Relaxed structures: Fd-3m Ca2Ta2O7(110) on I-42d CuAlS2(110)

1 cell of Ca2Ta2O7(110) on 2 of CuAlS2(110), with [1-10] along [1-10]; the film is strained by +1.4% and +0.3% in the plane and −0.3% along its normal. The learned potential PET-MAD placed the film on the substrate, for up to three pairs of terminations. DFT then relaxed up to 6 Å on each side of the interface, with the rest of the substrate held and the rest of the film rigid, and the same atoms of each slab alone.

The interface (20 Al, 20 Ca, 20 Cu, 70 O, 40 S and 20 Ta atoms), relaxed in r2SCAN+rVV10:
190
Lattice="4.3384 6.0726 0 -8.5 6.0726 0 0 0 51.2" pbc="T T F"
S -7.418 5.329 6.732
S -0.998 5.329 6.732
S -3.199 2.352 7.104
S -5.279 8.424 7.104
Cu -5.635 6.247 7.642
Cu 0.784 6.247 7.642
Al -1.331 3.421 7.653
Al -3.411 9.493 7.653
Cu -1.886 5.835 8.752
Cu -3.966 11.908 8.752
S 0.036 2.184 8.913
Al 2.129 3.019 8.934
S -2.045 8.257 8.913
Al 0.048 9.092 8.934
S -4.165 5.283 9.004
S 2.254 5.283 9.004
Cu -1.04 3.022 10.759
S -7.402 5.323 10.829
S -0.983 5.323 10.829
Al -5.267 6.083 10.8
Al 1.153 6.083 10.8
S -5.289 8.342 10.799
S 1.13 8.342 10.799
Cu -3.121 9.095 10.759
S -4.214 5.333 12.647
S 2.205 5.333 12.647
Al 0 0 12.672
S 0.008 2.257 12.696
Cu -4.25 3.036 12.672
Cu 2.169 3.036 12.672
Al -2.081 6.073 12.672
S -2.073 8.33 12.696
Al -1.04 3.036 14.538
S -1.033 5.293 14.513
Cu -5.29 6.073 14.538
Cu 1.129 6.073 14.538
Al -3.121 9.109 14.538
S -3.114 11.366 14.513
S -3.173 2.297 14.562
S -5.254 8.37 14.562
Cu 0 0 16.403
S 0.036 2.297 16.379
Al -4.25 3.036 16.403
Al 2.169 3.036 16.403
S -4.242 5.293 16.428
S 2.177 5.293 16.428
Cu -2.081 6.073 16.403
S -2.045 8.37 16.379
S -5.283 8.33 18.245
S 1.136 8.33 18.245
Cu -1.04 3.036 18.269
S -7.423 5.333 18.294
S -1.004 5.333 18.294
Al -5.29 6.073 18.269
Al 1.129 6.073 18.269
Cu -3.121 9.109 18.269
Al -0.019 0.023 20.114
Cu 2.092 3.061 20.073
S -4.19 5.297 20.091
S 2.193 5.348 20.127
S -2.039 8.31 20.136
S -0.053 2.269 20.194
Al -2.055 6.037 20.153
Cu 0.145 9.063 20.23
S -0.891 5.233 21.935
S -7.43 5.321 21.941
Cu -5.258 6.109 21.947
Al -3.21 9.148 21.86
S -5.321 8.404 21.957
Al -1.053 2.966 22.126
Cu 1.333 5.994 22.177
S 1.135 8.31 22.193
Cu -2.368 6.158 23.265
Cu 3.954 6.135 23.439
S -2.169 8.335 23.735
Al 2.097 3.217 23.765
S -4.273 5.248 23.802
S 0.047 2.263 23.971
Al 0.012 9.14 24
S 2.057 5.359 24.236
O -5.429 8.569 25.124
O 0.185 8.772 25.717
Ta -3.704 8.976 25.741
O -3.04 10.676 25.652
Ca -5.633 6.101 25.947
O -3.135 7.188 26.291
Ca 3.964 6.154 27.32
O -3.97 4.83 27.467
O -0.631 2.488 27.552
Ca 1.761 3.065 27.599
Ta -0.131 8.914 27.553
O -4.21 9.219 27.563
O -6.661 6.846 27.663
O -0.792 7.07 27.675
Ta -2.501 6.115 27.773
O 2.139 5.168 27.857
O -1.682 9.457 28.549
O -3.189 2.504 28.865
O -1.577 4.846 28.903
O -3.26 7.067 29.131
Ta -1.207 2.918 29.216
Ca 0.85 6.002 29.343
Ta -3.48 9.159 29.399
Ca -5.68 6.093 29.498
O 0.586 3.408 29.818
O -3.601 10.998 29.792
O -1.107 1.062 29.851
O -5.286 8.643 29.861
Ta 1.865 2.987 31.239
O -1.893 3.37 31.226
O -4.52 5.204 31.222
Ta 4.01 6.043 31.232
O -0.241 6.775 31.231
O -7.136 7.133 31.23
O -2.797 8.715 31.177
O 2.414 4.899 31.257
Ca -2.334 5.899 31.271
Ca -0.091 9.022 31.333
O -1.091 1.067 32.623
O 0.57 3.392 32.629
O -5.295 8.65 32.623
O -3.636 10.98 32.624
Ta -1.322 2.986 33.047
Ca -5.572 6.02 33.047
Ca 0.845 6.025 33.047
Ta -3.405 9.06 33.045
O -3.214 2.583 33.468
O -1.555 4.908 33.467
O -3.17 7.138 33.467
O -1.512 9.467 33.466
O -0.747 2.568 34.88
Ca 1.891 2.987 34.88
O -4.018 4.913 34.883
O 1.921 5.256 34.88
Ta -2.363 6.023 34.879
Ca 4.056 6.022 34.88
O -6.645 6.791 34.881
O -0.709 7.133 34.879
Ta -0.196 9.06 34.881
O -3.982 9.475 34.881
O -3.214 2.577 36.292
O -1.555 4.907 36.293
O -3.172 7.139 36.292
O -1.511 9.464 36.298
Ta -1.325 2.987 36.715
Ca -5.574 6.025 36.717
Ca 0.847 6.02 36.716
Ta -3.403 9.058 36.716
O -1.089 1.066 37.136
O 0.569 3.394 37.136
O -5.295 8.655 37.138
O -3.636 10.98 37.136
O -4.499 5.256 38.55
Ca -2.363 6.022 38.549
Ta 4.056 6.023 38.548
O -7.128 7.133 38.548
O -2.828 8.64 38.55
Ca -0.19 9.06 38.55
Ta 1.885 2.987 38.55
O -1.901 3.403 38.55
O 2.401 4.913 38.553
O -0.225 6.791 38.55
O -1.062 1.029 39.942
O 0.615 3.374 39.944
O -5.274 8.592 39.962
O -3.569 10.979 39.962
Ca -5.657 6.08 40.256
Ta -3.488 9.119 40.294
Ca 0.904 5.982 40.472
Ta -1.212 2.906 40.601
O -3.206 7.091 40.743
O -1.478 9.512 40.74
O -3.112 2.519 41.031
O -1.457 4.832 41.03
O 2.183 5.071 42.006
Ta -2.4 6.148 42.121
O -0.698 7.128 42.135
Ta -0.326 9.055 42.12
O -0.495 2.398 42.21
O -6.508 6.693 42.202
O -3.875 9.399 42.172
Ca 1.867 2.954 42.318
Ca 4.084 6.055 42.321
O -3.81 4.764 42.447
O -2.938 7.028 43.703
O -1.33 9.276 43.705
Ca -5.517 5.992 43.934
Ta -3.446 9.094 43.97
O -5.084 8.417 44.463
O -3.337 10.863 44.464

The strained slab of Fd-3m Ca2Ta2O7(110) alone (20 Ca, 70 O and 20 Ta atoms), relaxed in r2SCAN+rVV10:
110
Lattice="4.3384 6.0726 0 -8.5 6.0726 0 0 0 33.6" pbc="T T F"
O -5.086 8.415 7.239
O -3.341 10.858 7.238
Ca -5.49 5.962 7.744
Ta -3.439 9.083 7.715
O -2.936 7.028 7.967
O -1.332 9.275 7.967
O -3.783 4.744 9.197
Ca 1.95 2.926 9.339
Ca 4.132 5.98 9.338
O -0.45 2.362 9.399
Ta -2.386 6.136 9.54
O -6.456 6.652 9.484
O -0.684 7.116 9.525
Ta -0.31 9.044 9.54
O -3.869 9.39 9.509
O 2.204 5.051 9.634
O -3.083 2.5 10.614
O -1.433 4.807 10.614
O -3.191 7.066 10.914
O -1.451 9.503 10.914
Ta -1.175 2.879 10.985
Ca 0.917 5.972 11.121
Ta -3.466 9.101 11.399
Ca -5.629 6.061 11.452
O -1.055 1.017 11.694
O 0.624 3.368 11.697
O -5.256 8.599 11.728
O -3.57 10.958 11.727
Ta 1.847 3.002 13.126
O -1.831 3.348 13.084
O 2.445 4.879 13.129
O -4.443 5.215 13.139
Ta 4.031 6.055 13.123
O -0.17 6.748 13.063
O -7.108 7.117 13.123
O -2.766 8.603 13.112
Ca -2.266 5.884 13.151
Ca -0.033 9.011 13.151
O -1.083 1.059 14.512
O 0.578 3.384 14.518
O -5.287 8.642 14.512
O -3.628 10.972 14.513
Ta -1.314 2.978 14.936
Ca -5.564 6.013 14.936
Ca 0.854 6.018 14.936
Ta -3.397 9.053 14.934
O -3.206 2.575 15.358
O -1.547 4.9 15.356
O -3.162 7.131 15.356
O -1.504 9.459 15.356
O -0.739 2.56 16.77
Ca 1.899 2.979 16.77
O -4.01 4.905 16.773
O 1.929 5.249 16.77
Ta -2.355 6.015 16.768
Ca 4.064 6.015 16.769
O -6.636 6.783 16.77
O -0.701 7.126 16.768
Ta -0.188 9.052 16.77
O -3.974 9.468 16.77
O -3.206 2.57 18.181
O -1.547 4.899 18.183
O -3.164 7.132 18.181
O -1.503 9.457 18.187
Ta -1.316 2.98 18.604
Ca -5.566 6.018 18.606
Ca 0.856 6.013 18.605
Ta -3.395 9.051 18.605
O -1.081 1.058 19.025
O 0.577 3.386 19.025
O -5.287 8.648 19.027
O -3.628 10.973 19.025
Ta 1.893 2.98 20.439
O -1.893 3.395 20.44
O 2.409 4.905 20.442
O -4.49 5.249 20.439
Ca -2.355 6.015 20.439
Ta 4.064 6.015 20.438
O -0.217 6.783 20.439
O -7.12 7.126 20.438
O -2.82 8.633 20.439
Ca -0.182 9.052 20.439
O -1.054 1.021 21.832
O 0.623 3.367 21.833
O -5.266 8.585 21.851
O -3.561 10.971 21.851
Ca -5.649 6.072 22.145
Ta -3.48 9.111 22.183
Ca 0.912 5.975 22.361
Ta -1.204 2.899 22.49
O -3.198 7.084 22.633
O -1.47 9.504 22.629
O -3.104 2.511 22.92
O -1.449 4.824 22.92
O 2.191 5.063 23.895
Ta -2.391 6.14 24.01
O -0.69 7.12 24.025
Ta -0.318 9.047 24.009
O -0.487 2.39 24.099
O -6.5 6.686 24.091
O -3.867 9.391 24.061
Ca 1.875 2.946 24.207
Ca 4.093 6.047 24.21
O -3.802 4.757 24.337
O -2.93 7.02 25.592
O -1.322 9.269 25.595
Ca -5.509 5.985 25.823
Ta -3.438 9.086 25.86
O -5.076 8.409 26.352
O -3.329 10.855 26.353
